Relaxed structures from a DFT study of interstitial H in amorphous InGaZnO4

They can include metastable forms and reference structures, such as a clean host or a free molecule. Learned potentials proposed many of the starting structures, and made any amorphous part.

A periodic cell (24 Ga, 1 H, 24 In, 96 O and 24 Zn atoms, charge -1), relaxed in HSE06:
169
Lattice="12.747 0 0 0 12.747 0 0 0 12.747" pbc="T T T"
O 2.797 4.411 0.016
In 8.714 1.844 0.105
O 6.81 2.96 0.099
O 3.798 7.125 0.129
O 10.03 3.452 0.212
In 7.041 10.183 0.178
O 8.257 12.26 0.224
O 6.744 5.741 0.322
O 10.444 6.946 0.308
Zn 5.061 2.077 0.5
Ga 10.007 11.501 0.55
O 6.018 8.366 0.568
O 11.286 0.101 0.668
O 9.047 9.618 0.668
In 3.378 11.643 0.706
In 12.735 3.13 0.761
O 1.016 6.657 1.135
O 1.488 12.555 1.139
Zn 3.958 8.76 1.325
O 3.84 0.883 1.408
O 12.516 10.255 1.421
Zn 6.969 7.123 1.697
Zn 3.275 3.973 1.827
Zn 6.684 4.275 1.799
O 1.646 2.94 2.045
O 8.302 1.71 2.138
Zn 10.048 3.958 2.068
Ga 10.339 6.939 2.124
O 5.045 3.277 2.165
Zn 12.426 12.174 2.151
Ga 2.128 1.171 2.311
O 11.502 2.669 2.371
O 7.049 10.371 2.381
In 7.801 12.486 2.429
O 3.982 10.471 2.453
O 9.669 11.458 2.493
O 11.217 5.451 2.64
O 8.553 7.275 2.72
In 8.968 9.421 2.839
O 8.292 4.381 2.931
O 3.44 7.683 2.902
O 10.934 8.448 2.964
In 1.517 6.83 3.115
Ga 12.392 9.528 3.089
O 6.177 6.062 3.216
Zn 5.08 1.674 3.301
O 5.863 12.631 3.306
O 0.563 0.834 3.423
O 2.982 5.113 3.485
Ga 5.581 10.729 3.499
Ga 4.442 6.372 3.704
O 1.147 8.811 3.92
O 11.995 11.105 3.948
O 3.171 1.605 3.969
Ga 11.932 2.123 4.059
In 8.398 2.494 4.114
Zn 2.995 9.659 4.072
Ga 7.985 5.865 4.196
O 8.422 0.299 4.516
In 10.081 11.737 4.631
In 2.31 3.48 4.747
In 11.401 5.209 4.691
O 4.966 9.407 4.663
O 10.23 3.308 4.795
O 0.475 6.311 4.848
O 6.476 1.975 4.881
O 9.08 9.811 4.856
H 6.714 11.086 4.946
Zn 0.413 12.336 4.897
O 0.232 3.427 4.991
O 9.663 6.35 4.99
O 2.36 11.537 4.984
O 11.265 0.775 5.139
Ga 6.677 12.741 5.312
Ga 3.22 0.379 5.378
O 4.447 6.832 5.461
O 7.598 4.536 5.566
O 7.332 7.229 5.83
Ga 5.694 8.19 5.841
O 4.035 3.56 5.925
Zn 5.942 3.491 5.957
In 9.529 8.162 6.048
O 4.844 12.659 6.022
In 0.584 7.916 6.143
O 11.571 8.924 6.137
O 2.217 1.329 6.607
Zn 9.574 3.854 6.626
Zn 3.818 5.475 6.631
O 2.209 9.078 6.7
Zn 1.878 10.929 6.799
O 10.129 11.693 6.773
O 0.181 12.005 6.815
O 1.921 4.433 6.9
O 11.426 4.918 6.861
Ga 0.177 3.816 7.013
Ga 7.324 5.734 7.105
Zn 11.703 10.521 7.143
O 7.172 12.354 7.204
In 10.88 0.868 7.264
O 5.659 4.971 7.438
O 9.326 2.142 7.579
O 12.54 2.115 7.597
O 5.501 8.797 7.555
O 8.382 9.525 7.846
Ga 8.594 11.361 7.755
In 3.167 2.816 7.859
Ga 1.034 0.586 7.984
O 10.129 7.247 7.96
In 5.247 12.391 8.039
O 8.65 4.797 8.087
O 3.416 6.791 8.211
O 0.33 7.163 8.269
In 3.592 8.908 8.269
O 4.769 1.652 8.426
Ga 11.57 5.988 8.461
O 2.204 11.906 8.457
O 7.049 6.838 8.792
O 0.175 4.472 8.937
Zn 9.959 8.987 8.921
O 11.654 9.943 9.044
In 1.809 5.73 9.098
O 11.963 0.301 9.217
In 5.115 5.986 9.188
O 4.634 10.733 9.172
O 1.793 1.811 9.312
O 3.418 4.344 9.34
In 6.826 8.918 9.286
In 8.761 2.867 9.444
O 9.401 11.728 9.372
In 8.919 6.32 9.614
Zn 0.268 8.566 9.738
O 2.167 9.352 9.788
In 12.579 2.487 9.884
O 6.738 3.271 9.984
O 6.129 0.129 10.118
Ga 5.591 1.891 10.054
Ga 2.066 11.201 10.144
Ga 11.252 11.518 10.051
O 10.709 3.156 10.171
O 10.916 5.991 10.219
O 8.891 8.287 10.431
O 5.082 7.905 10.491
Zn 8.087 12.269 10.709
O 6.924 10.422 10.772
Ga 5.175 11.431 10.841
O 8.644 1.36 10.897
O 1.923 6.716 10.943
O 8.648 4.785 11.012
Zn 2.535 1.313 11.078
O 5.359 5.275 11.106
O 0.469 11.328 11.089
Zn 3.771 4.047 11.197
O 3.238 12.19 11.191
Zn 3.151 8.379 11.272
O 4.303 2.175 11.393
Ga 10.572 4.481 11.464
Ga 6.959 4.351 11.619
O 12.359 8.392 11.572
O 10.56 10.814 11.63
O 0.671 1.889 11.826
In 10.255 8.714 11.953
Ga 5.487 6.921 12.145
O 12.331 4.666 12.206
Zn 0.151 0.049 12.344
Zn 12.304 6.602 12.471
Zn 0.664 9.787 12.567
Ga 2.266 6.128 12.656
O 2.657 9.686 12.714
O 5.286 11.293 12.657

A periodic cell (24 Ga, 1 H, 24 In, 96 O and 24 Zn atoms, charge -1), relaxed in r2SCAN:
169
Lattice="12.747 0 0 0 12.747 0 0 0 12.747" pbc="T T T"
O 2.421 9.664 0.038
In 8.728 1.742 0.102
O 3.787 7.285 0.139
In 7.098 10.141 0.061
O 9.982 3.39 0.226
O 10.391 6.931 0.322
O 8.227 12.224 0.256
Zn 5.099 1.911 0.481
Ga 10.017 11.443 0.594
In 3.274 11.556 0.648
O 11.203 0.132 0.709
O 6.608 5.329 0.652
O 9.09 9.628 0.709
In 0.208 3.261 0.8
O 0.945 6.604 1.074
O 1.447 12.599 1.141
Zn 7.06 6.984 1.435
O 12.341 10.317 1.428
O 3.947 0.683 1.482
Zn 3.316 8.588 1.611
Zn 3.483 4.021 1.689
Zn 10.185 3.918 2.039
Zn 6.793 4.002 2.034
O 5.085 3.08 2.133
Ga 10.312 6.916 2.15
O 8.236 1.683 2.191
O 1.86 2.956 2.152
Zn 12.391 12.254 2.189
Ga 2.192 1.108 2.347
O 6.944 10.317 2.274
O 11.687 2.694 2.357
O 5.312 7.559 2.536
O 3.749 10.39 2.494
O 9.605 11.43 2.55
In 7.774 12.449 2.456
O 11.272 5.46 2.612
O 8.457 7.181 2.717
In 8.878 9.36 2.855
O 8.497 4.29 2.983
O 10.864 8.452 3.002
In 1.689 7.025 3.066
Ga 12.318 9.56 3.108
H 5.444 8.27 3.197
Zn 5.108 1.522 3.276
O 3.165 5.211 3.273
Ga 5.415 10.661 3.265
O 0.621 0.848 3.472
O 5.927 12.428 3.612
Ga 4.717 6.175 3.683
O 6.23 5.189 3.856
O 3.245 1.513 3.967
O 11.975 11.162 3.952
Ga 11.974 2.172 4.106
O 1.076 8.975 4.058
In 8.539 2.472 4.185
Ga 8.114 5.741 4.242
Zn 2.872 9.833 4.35
In 2.363 3.497 4.419
O 8.376 0.28 4.613
O 5.113 9.472 4.624
In 10.062 11.723 4.646
In 11.511 5.264 4.671
O 6.472 2.078 4.796
O 10.414 3.29 4.792
O 0.591 6.359 4.785
O 9.758 6.408 4.938
O 8.928 9.835 4.864
O 0.359 3.47 5.004
Zn 0.384 12.367 4.954
O 11.27 0.782 5.14
O 2.346 11.586 5.121
O 4.375 6.987 5.299
Ga 6.654 0.273 5.43
Ga 3.22 0.421 5.455
Zn 5.916 3.851 5.475
O 7.921 4.435 5.699
O 3.964 3.69 5.752
O 7.363 7.176 5.837
Ga 5.742 8.183 5.841
In 0.598 7.971 6.115
In 9.496 8.177 6.064
O 11.535 8.957 6.133
O 4.867 12.712 6.065
Zn 3.734 5.603 6.485
O 2.241 1.404 6.645
Zn 9.67 3.867 6.679
O 2.294 9.141 6.671
O 10.146 11.693 6.761
O 11.462 4.945 6.85
O 0.173 12.065 6.875
Ga 0.245 3.863 7.001
Zn 1.836 10.947 6.958
O 1.959 4.579 7.076
Ga 7.398 5.674 7.136
Zn 11.723 10.54 7.147
O 7.136 12.279 7.146
O 5.657 5.035 7.237
In 10.889 0.881 7.297
O 5.544 8.891 7.5
O 9.295 2.135 7.551
O 12.538 2.177 7.593
Ga 8.606 11.338 7.711
In 3.245 2.926 7.788
O 8.426 9.499 7.786
Ga 1.044 0.706 8.015
O 10.115 7.225 7.979
O 3.453 6.806 8.12
In 5.215 12.436 8.093
O 8.688 4.784 8.215
O 0.322 7.206 8.252
In 3.651 8.902 8.347
O 4.775 1.71 8.452
Ga 11.563 5.998 8.503
O 2.203 12.029 8.516
O 7.021 6.828 8.799
Zn 10.01 8.981 8.896
O 0.139 4.533 8.98
In 1.838 5.751 9.038
O 11.664 9.99 9.047
In 5.128 5.885 9.097
In 6.856 8.931 9.239
O 4.584 10.77 9.168
O 11.937 0.373 9.257
O 1.79 1.937 9.326
O 9.397 11.737 9.322
In 8.704 2.881 9.44
O 3.526 4.386 9.372
In 8.89 6.334 9.699
Zn 0.234 8.569 9.718
O 2.082 9.439 9.759
In 12.559 2.589 9.931
O 6.681 3.377 10.021
Ga 5.573 1.957 10.107
Ga 11.231 11.565 10.063
O 6.063 0.17 10.169
O 10.65 3.21 10.159
Ga 1.984 11.271 10.168
O 10.903 6.038 10.286
O 4.864 8.082 10.301
O 8.865 8.356 10.374
Zn 8.062 12.273 10.634
O 6.939 10.506 10.672
O 8.671 1.319 10.844
Ga 5.141 11.409 10.839
O 1.952 6.762 10.895
Zn 2.517 1.365 11.056
O 5.424 5.45 11.141
O 0.394 11.412 11.126
Zn 3.846 4.121 11.233
O 8.604 4.859 11.157
O 3.2 12.21 11.231
Zn 2.981 8.497 11.28
O 4.255 2.216 11.434
Ga 10.507 4.472 11.518
O 12.307 8.396 11.545
O 10.515 10.823 11.622
Ga 6.94 4.345 11.804
O 0.709 1.939 11.867
Ga 5.358 7.158 11.906
In 10.207 8.692 11.937
O 12.303 4.642 12.179
Zn 0.069 0.153 12.375
Zn 12.252 6.588 12.442
Ga 2.253 6.202 12.627
O 6.707 8.091 12.646
Zn 0.458 9.853 12.554
O 5.184 11.019 12.626
O 6.8 2.702 12.726
O 2.757 4.458 12.732

A periodic cell (24 Ga, 1 H, 24 In, 96 O and 24 Zn atoms, charge -1), relaxed in HSE06:
169
Lattice="12.747 0 0 0 12.747 0 0 0 12.747" pbc="T T T"
In 7.105 10.137 0.019
In 8.698 1.751 0.086
O 3.797 7.287 0.114
O 2.433 9.669 0.106
O 9.937 3.392 0.231
O 8.258 12.26 0.231
O 10.372 6.955 0.339
Zn 5.084 1.909 0.471
O 6.637 5.302 0.642
Ga 10.026 11.445 0.596
In 3.301 11.555 0.626
O 11.211 0.136 0.71
O 9.08 9.648 0.698
In 0.225 3.249 0.797
O 0.961 6.59 1.089
O 1.469 12.562 1.177
Zn 7 6.968 1.44
O 12.264 10.334 1.402
O 3.953 0.662 1.49
Zn 3.488 4.034 1.714
Zn 3.409 8.517 1.654
Zn 10.189 3.929 2.034
Zn 6.798 3.984 2.025
O 1.871 2.945 2.135
O 5.087 3.063 2.124
O 8.181 1.703 2.183
Ga 10.239 6.923 2.162
O 6.951 10.402 2.176
Zn 12.374 12.284 2.196
Ga 2.197 1.107 2.349
O 11.705 2.721 2.348
In 7.775 12.469 2.427
O 5.297 7.562 2.545
O 11.236 5.492 2.62
O 3.812 10.396 2.555
O 9.58 11.438 2.553
O 8.402 7.191 2.727
In 8.787 9.38 2.863
O 8.49 4.288 2.991
O 10.759 8.473 2.988
In 1.691 7.063 3.077
Ga 12.174 9.589 3.077
H 5.575 8.229 3.241
Zn 5.111 1.51 3.278
O 3.181 5.198 3.312
Ga 5.494 10.62 3.312
O 0.617 0.871 3.469
O 5.949 12.404 3.638
Ga 4.715 6.197 3.713
O 6.227 5.204 3.886
Zn 2.459 10.126 3.923
O 11.943 11.202 3.935
O 3.244 1.521 3.972
O 0.929 9.005 4.001
Ga 11.972 2.202 4.1
In 8.525 2.484 4.182
Ga 8.115 5.722 4.259
In 2.376 3.501 4.432
O 5.794 9.28 4.458
O 8.384 0.314 4.606
In 10.036 11.738 4.644
In 11.518 5.277 4.664
O 6.458 2.07 4.797
O 10.418 3.3 4.766
O 0.58 6.4 4.787
O 9.766 6.403 4.92
O 8.982 9.834 4.865
O 0.377 3.485 4.998
Zn 0.314 12.43 4.975
O 11.267 0.809 5.145
O 2.298 11.627 5.108
O 4.42 7.011 5.332
Ga 6.656 0.269 5.419
Ga 3.219 0.437 5.461
Zn 5.913 3.846 5.481
O 7.941 4.394 5.7
O 3.955 3.695 5.776
O 7.436 7.116 5.916
Ga 5.845 8.143 5.87
In 9.516 8.162 6.051
O 4.854 12.685 6.059
In 0.581 7.96 6.157
O 11.535 8.946 6.162
Zn 3.754 5.615 6.499
O 2.242 1.399 6.657
Zn 9.691 3.854 6.672
O 11.476 4.942 6.843
O 2.194 9.113 6.814
O 10.134 11.713 6.754
Zn 1.829 10.94 6.939
O 0.161 12.059 6.877
Ga 0.25 3.859 7.008
O 1.958 4.573 7.092
O 7.134 12.281 7.131
O 5.685 5.016 7.245
Ga 7.43 5.634 7.156
Zn 11.697 10.545 7.156
In 10.889 0.881 7.305
O 5.537 8.884 7.5
O 9.321 2.142 7.573
O 12.539 2.17 7.586
Ga 8.602 11.339 7.708
In 3.233 2.92 7.799
O 8.421 9.506 7.794
Ga 1.033 0.693 8.018
O 10.116 7.213 7.977
In 5.226 12.445 8.081
O 8.715 4.779 8.226
O 3.474 6.779 8.152
O 0.315 7.179 8.28
In 3.652 8.877 8.368
O 4.761 1.702 8.454
Ga 11.561 5.982 8.511
O 2.175 12.017 8.514
O 7.02 6.812 8.837
Zn 10.005 8.964 8.892
O 0.145 4.515 8.985
In 1.839 5.739 9.05
In 5.145 5.84 9.092
O 11.657 9.982 9.052
O 4.569 10.79 9.137
In 6.858 8.915 9.222
O 11.939 0.363 9.251
O 1.776 1.928 9.323
O 9.396 11.75 9.311
In 8.714 2.897 9.445
O 3.524 4.373 9.376
In 8.898 6.333 9.711
Zn 0.242 8.564 9.737
O 2.096 9.434 9.801
In 12.562 2.574 9.924
O 6.671 3.383 9.997
Ga 5.58 1.954 10.101
Ga 11.225 11.557 10.057
O 6.062 0.166 10.153
O 10.665 3.171 10.186
Ga 1.981 11.266 10.164
O 10.894 5.999 10.28
O 4.864 8.124 10.296
O 8.888 8.343 10.387
O 6.939 10.494 10.644
Zn 8.073 12.287 10.63
O 8.638 1.347 10.831
Ga 5.149 11.395 10.804
O 1.957 6.749 10.9
Zn 2.522 1.359 11.041
O 8.605 4.834 11.131
O 5.431 5.464 11.135
O 0.402 11.408 11.134
Zn 3.862 4.124 11.239
O 3.191 12.205 11.227
Zn 2.97 8.509 11.32
O 4.255 2.213 11.421
Ga 10.508 4.447 11.521
O 12.303 8.393 11.568
O 10.512 10.831 11.616
Ga 6.944 4.34 11.791
O 0.713 1.933 11.872
Ga 5.358 7.183 11.865
In 10.212 8.706 11.953
O 12.281 4.638 12.223
Zn 0.082 0.14 12.386
Zn 12.232 6.587 12.511
Ga 2.257 6.202 12.63
O 6.69 8.094 12.649
Zn 0.467 9.853 12.574
O 5.183 11.006 12.586
O 6.78 2.69 12.684
O 2.791 4.474 12.744

A periodic cell (24 Ga, 24 In, 96 O and 24 Zn atoms), relaxed in r2SCAN:
168
Lattice="12.747 0 0 0 12.747 0 0 0 12.747" pbc="T T T"
In 8.766 1.774 0.146
O 6.857 2.847 0.134
O 3.825 7.213 0.067
In 7.142 10.172 0.073
O 10.093 3.394 0.254
O 10.435 6.893 0.332
O 8.241 12.197 0.284
Zn 5.112 2.008 0.494
O 6.507 5.556 0.54
Ga 10.035 11.449 0.582
O 11.257 0.109 0.705
O 9.143 9.625 0.718
In 3.328 11.586 0.654
In 0.092 3.156 0.778
O 1.05 6.787 1.063
O 1.497 12.603 1.122
Zn 3.818 8.702 1.379
O 12.449 10.301 1.395
O 3.974 0.744 1.481
Zn 6.838 7.172 1.646
Zn 3.404 4.07 1.712
Zn 6.706 4.184 1.958
Zn 10.169 3.972 2.075
O 8.309 1.628 2.188
O 1.802 2.98 2.172
O 5.023 3.178 2.153
Ga 10.307 6.898 2.152
Zn 12.439 12.198 2.176
Ga 2.19 1.126 2.333
O 6.996 10.271 2.318
O 11.624 2.709 2.397
O 5.087 7.675 2.488
O 3.79 10.368 2.475
In 7.792 12.406 2.48
O 9.664 11.421 2.555
O 11.398 5.513 2.676
O 8.454 7.193 2.71
O 8.447 4.345 2.943
In 8.949 9.35 2.855
O 10.951 8.416 2.975
Ga 12.438 9.499 3.043
In 1.187 6.665 3.082
Zn 5.091 1.507 3.219
O 2.971 5.395 3.232
Ga 5.451 10.545 3.301
O 0.6 0.831 3.439
Ga 4.619 6.339 3.619
O 5.923 12.377 3.591
O 1.297 8.71 3.702
O 6.139 5.303 3.772
O 3.227 1.507 3.95
O 12.066 11.048 3.971
Ga 11.951 2.132 4.108
In 8.479 2.475 4.125
Ga 8.025 5.804 4.243
In 2.313 3.465 4.418
Zn 2.941 9.758 4.403
O 8.385 0.261 4.608
In 10.108 11.694 4.632
O 6.437 2.065 4.724
O 10.336 3.247 4.813
In 11.369 5.193 4.761
O 5.007 9.646 4.825
O 9.696 6.41 4.945
O 8.977 9.812 4.864
Zn 0.397 12.349 4.939
O 0.31 3.442 5.005
O 0.459 6.281 4.959
O 11.288 0.735 5.138
O 2.333 11.556 5.089
O 4.268 7.05 5.281
Ga 6.641 0.238 5.381
Ga 3.22 0.391 5.423
Zn 5.869 3.876 5.357
O 3.942 3.744 5.66
O 7.823 4.443 5.662
O 7.3 7.169 5.786
Ga 5.688 8.198 5.8
In 9.485 8.172 6.09
O 11.579 8.925 6.114
O 4.864 12.737 6.057
In 0.584 7.883 6.26
Zn 3.718 5.625 6.465
O 2.255 1.402 6.615
O 2.249 9.13 6.582
Zn 9.57 3.787 6.693
O 10.158 11.645 6.746
O 11.407 4.866 6.9
Zn 1.825 10.942 6.928
O 0.172 12.057 6.879
Ga 0.226 3.824 7.015
O 1.941 4.538 7.056
Ga 7.333 5.655 7.134
Zn 11.733 10.505 7.145
O 7.128 12.23 7.103
O 5.576 5.063 7.245
In 10.902 0.82 7.309
O 5.533 8.79 7.521
O 9.305 2.065 7.593
O 12.544 2.129 7.594
Ga 8.601 11.307 7.685
In 3.259 2.933 7.762
O 8.429 9.464 7.793
Ga 1.088 0.689 7.992
O 10.125 7.198 7.978
O 3.36 6.828 8.097
In 5.226 12.412 8.071
O 8.641 4.733 8.197
O 0.302 7.165 8.298
In 3.63 8.917 8.275
O 4.767 1.699 8.431
Ga 11.548 5.944 8.523
O 2.239 11.998 8.488
O 7.046 6.803 8.768
Zn 10.004 8.952 8.917
O 0.13 4.489 8.986
O 11.669 9.953 9.046
In 1.821 5.706 9.056
In 5.078 5.993 9.089
O 4.614 10.734 9.166
O 11.942 0.345 9.281
O 1.805 1.908 9.321
In 6.84 8.896 9.269
O 9.401 11.741 9.288
O 3.51 4.39 9.351
In 8.748 2.82 9.474
In 8.886 6.295 9.678
O 2.123 9.406 9.732
Zn 0.267 8.557 9.755
In 12.555 2.519 9.916
O 6.091 0.153 10.125
Ga 5.571 1.928 10.074
O 6.757 3.274 10.07
Ga 11.227 11.535 10.051
O 10.674 3.208 10.196
Ga 2.039 11.242 10.154
O 10.906 6.029 10.298
O 4.957 7.944 10.326
O 8.87 8.313 10.395
Zn 8.091 12.255 10.632
O 6.964 10.497 10.673
Ga 5.177 11.407 10.836
O 8.716 1.285 10.92
O 1.911 6.773 10.883
Zn 2.539 1.348 11.048
O 5.436 5.335 11.057
O 0.451 11.351 11.116
Zn 3.834 4.093 11.205
O 8.631 4.859 11.184
Zn 3.142 8.441 11.211
O 3.238 12.21 11.209
O 4.29 2.203 11.434
Ga 10.548 4.499 11.533
O 12.327 8.396 11.57
O 10.511 10.816 11.605
Ga 6.956 4.343 11.761
O 0.699 1.904 11.863
In 10.223 8.672 11.948
Ga 5.505 6.932 12.047
O 12.353 4.679 12.227
Zn 0.106 0.08 12.347
Zn 12.293 6.606 12.42
Ga 2.28 6.196 12.586
Zn 0.602 9.797 12.552
O 5.237 11.084 12.639
O 2.749 4.452 12.713
O 6.621 8.183 12.743
O 2.579 9.651 12.714
